Relaxed crystal structures

LiCaMnH8 (I-4), relaxed in r2SCAN:
{"group": "I-4", "cell": {"a": 5.132, "c": 6.952}, "sites": [["Li", "2a", 0, 0, 0], ["Ca", "2b", 0, 0, 0.5], ["Mn", "2c", 0, 0.5, 0.25], ["H", "8g", 0.0974, 0.3696, 0.0659], ["H", "8g", 0.2032, 0.724, 0.2034]]}

Ca(BH4)2 (P-4m2), relaxed in r2SCAN:
{"group": "P-4m2", "cell": {"a": 4.265, "c": 5.451}, "sites": [["Ca", "1a", 0, 0, 0], ["B", "1b", 0.5, 0.5, 0], ["B", "1d", 0, 0, 0.5], ["H", "4j", 0.239, 0, 0.3776], ["H", "4k", 0.2714, 0.5, 0.1348]]}

Ca(BH4)2 (P-42m), relaxed in r2SCAN:
{"group": "P-42m", "cell": {"a": 4.387, "c": 5.448}, "sites": [["Ca", "1a", 0, 0, 0], ["B", "1d", 0.5, 0.5, 0], ["B", "1c", 0, 0, 0.5], ["H", "4n", 0.3473, 0.3473, 0.1405], ["H", "4n", 0.1646, 0.1646, 0.6231]]}

CaAlH4(BH4) (P-42m), relaxed in r2SCAN:
{"group": "P-42m", "cell": {"a": 4.994, "c": 5.461}, "sites": [["Ca", "1a", 0, 0, 0], ["Al", "1d", 0.5, 0.5, 0], ["B", "1c", 0, 0, 0.5], ["H", "4n", 0.3042, 0.3042, 0.1536], ["H", "4n", 0.1447, 0.1447, 0.6242]]}

Ca(BH4)2 (Cm), relaxed in r2SCAN:
{"group": "Cm", "cell": {"a": 8.171, "b": 5.001, "c": 5.488, "beta": 103.57}, "sites": [["Ca", "2a", 0, 0, 0], ["B", "2a", 0.0365, 0, 0.5106], ["B", "2a", 0.6713, 0, 0.9834], ["H", "2a", 0.1586, 0, 0.6884], ["H", "2a", 0.5171, 0, 0.9386], ["H", "2a", 0.7135, 0, 0.7867], ["H", "2a", 0.9028, 0, 0.5733], ["H", "4b", 0.0418, 0.2039, 0.39], ["H", "4b", 0.2294, 0.3062, 0.111]]}

Ca(BH4)2 (C2), relaxed in r2SCAN:
{"group": "I2", "cell": {"a": 4.173, "b": 6.757, "c": 7.099, "beta": 94.54}, "sites": [["Ca", "2a", 0, 0, 0], ["B", "4c", 0.5986, 0.792, 0.2305], ["H", "4c", 0.7293, 0.8042, 0.3901], ["H", "4c", 0.7835, 0.7246, 0.1234], ["H", "4c", 0.3643, 0.6835, 0.2215], ["H", "4c", 0.5127, -0.0401, 0.1836]]}

Ca(BH4)2 (I4/m), relaxed in r2SCAN:
{"group": "I4/m", "cell": {"a": 5.232, "c": 7.541}, "sites": [["Ca", "2a", 0, 0, 0], ["B", "4d", 0, 0.5, 0.25], ["H", "16i", 0.1388, 0.6283, 0.3436]]}
